Relaxed structures: Fm-3m BaTe(100) on Pnma Ca2Si(001)

3 cells of BaTe(100) on 2 of Ca2Si(001), with [011] along [010]; the film is strained by +1.9% and −3.1% in the plane and +0.4% along its normal. The learned potential PET-MAD placed the film on the substrate, for up to three pairs of terminations. DFT then relaxed up to 6 Å on each side of the interface, with the rest of the substrate held and the rest of the film rigid, and the same atoms of each slab alone.

The interface (18 Ba, 40 Ca, 20 Si and 18 Te atoms), relaxed in r2SCAN+rVV10:
96
Lattice="4.809 0 0 0 15.1796 0 0 0 56" pbc="T T F"
Ca 3.606 3.542 7.348
Ca 3.606 11.131 7.348
Si 1.2 1.941 7.977
Ca 1.194 6.577 7.993
Si 1.2 9.531 7.977
Ca 1.194 14.166 7.993
Ca 3.605 1.074 9.466
Ca 3.605 8.664 9.466
Si 3.599 5.679 9.621
Si 3.599 13.269 9.621
Ca 1.201 3.678 10.371
Ca 1.201 11.268 10.371
Ca 1.206 7.482 11.64
Ca 1.206 15.071 11.64
Si 3.607 1.921 12.312
Si 3.607 9.511 12.312
Ca 3.607 4.967 12.572
Ca 3.607 12.557 12.572
Ca 1.202 2.623 13.925
Ca 1.202 10.213 13.925
Si 1.202 5.669 14.185
Si 1.202 13.259 14.185
Ca 3.607 0.145 14.855
Ca 3.607 7.735 14.855
Ca 3.607 3.94 16.141
Ca 3.607 11.53 16.141
Si 1.202 1.874 16.811
Si 1.202 9.464 16.811
Ca 1.202 6.418 17.071
Ca 1.202 14.008 17.071
Ca 3.607 1.172 18.424
Ca 3.607 8.762 18.424
Si 3.607 5.716 18.684
Si 3.607 13.306 18.684
Ca 1.202 3.65 19.354
Ca 1.202 11.239 19.354
Ca 1.202 7.444 20.64
Ca 1.202 15.034 20.64
Si 3.607 1.921 21.31
Si 3.607 9.511 21.31
Ca 3.607 4.967 21.57
Ca 3.607 12.557 21.57
Ca 1.202 2.623 22.923
Ca 1.202 10.213 22.923
Si 1.202 5.669 23.183
Si 1.202 13.259 23.183
Ca 3.607 7.695 23.804
Ca 3.607 0.142 23.875
Ca 3.607 11.511 24.995
Ca 3.608 3.844 25.323
Si 1.203 9.443 25.724
Si 1.203 1.874 25.994
Ca 1.203 6.497 26.044
Ca 1.203 14.05 26.067
Ca 3.607 8.772 27.332
Si 3.608 13.025 27.531
Si 3.609 5.777 27.685
Ca 3.606 0.833 27.763
Ca 1.204 11.378 28.008
Ca 1.206 4.104 28.316
Te 1.214 0.382 30.761
Ba 3.617 12.928 30.848
Ba 3.62 7.45 30.93
Te 1.215 10.151 30.883
Ba 3.618 2.725 31.44
Te 1.214 5.069 31.362
Ba 1.215 10.262 34.476
Te 3.62 12.808 34.499
Ba 1.215 0.118 34.574
Te 3.62 7.748 34.557
Te 3.62 2.654 34.745
Ba 1.216 5.254 34.72
Te 1.216 0.148 38.124
Ba 3.62 2.678 38.124
Te 1.216 5.208 38.124
Ba 3.62 7.738 38.124
Te 1.216 10.268 38.124
Ba 3.62 12.798 38.124
Ba 1.216 0.148 41.648
Te 3.62 2.678 41.648
Ba 1.216 5.208 41.648
Te 3.62 7.738 41.648
Ba 1.216 10.268 41.648
Te 3.62 12.798 41.648
Te 1.22 0.154 45.152
Ba 3.626 2.683 45.173
Te 1.22 5.214 45.152
Ba 3.626 7.743 45.173
Te 1.22 10.274 45.152
Ba 3.626 12.803 45.173
Ba 1.223 0.151 48.577
Ba 1.223 5.211 48.577
Ba 1.223 10.271 48.577
Te 3.625 2.683 48.657
Te 3.625 7.743 48.657
Te 3.625 12.803 48.657

The strained slab of Fm-3m BaTe(100) alone (18 Ba and 18 Te atoms), relaxed in r2SCAN+rVV10:
36
Lattice="4.809 0 0 0 15.1796 0 0 0 30.72" pbc="T T F"
Te 1.225 0.176 6.589
Te 1.225 5.236 6.589
Te 1.225 10.296 6.589
Ba 3.631 2.704 6.669
Ba 3.631 7.764 6.669
Ba 3.631 12.824 6.669
Ba 1.223 0.174 10.072
Te 3.626 2.706 10.094
Ba 1.223 5.234 10.072
Te 3.626 7.766 10.094
Ba 1.223 10.294 10.072
Te 3.626 12.825 10.094
Te 1.22 0.171 13.597
Ba 3.624 2.701 13.597
Te 1.22 5.231 13.597
Ba 3.624 7.761 13.597
Te 1.22 10.291 13.597
Ba 3.624 12.821 13.597
Ba 1.22 0.171 17.121
Te 3.624 2.701 17.121
Ba 1.22 5.231 17.121
Te 3.624 7.761 17.121
Ba 1.22 10.291 17.121
Te 3.624 12.821 17.121
Te 1.224 0.177 20.626
Ba 3.63 2.706 20.647
Te 1.224 5.237 20.626
Ba 3.63 7.766 20.647
Te 1.224 10.297 20.626
Ba 3.63 12.826 20.647
Ba 1.227 0.174 24.051
Te 3.63 2.706 24.131
Ba 1.227 5.234 24.051
Te 3.63 7.766 24.131
Ba 1.227 10.294 24.051
Te 3.63 12.826 24.131
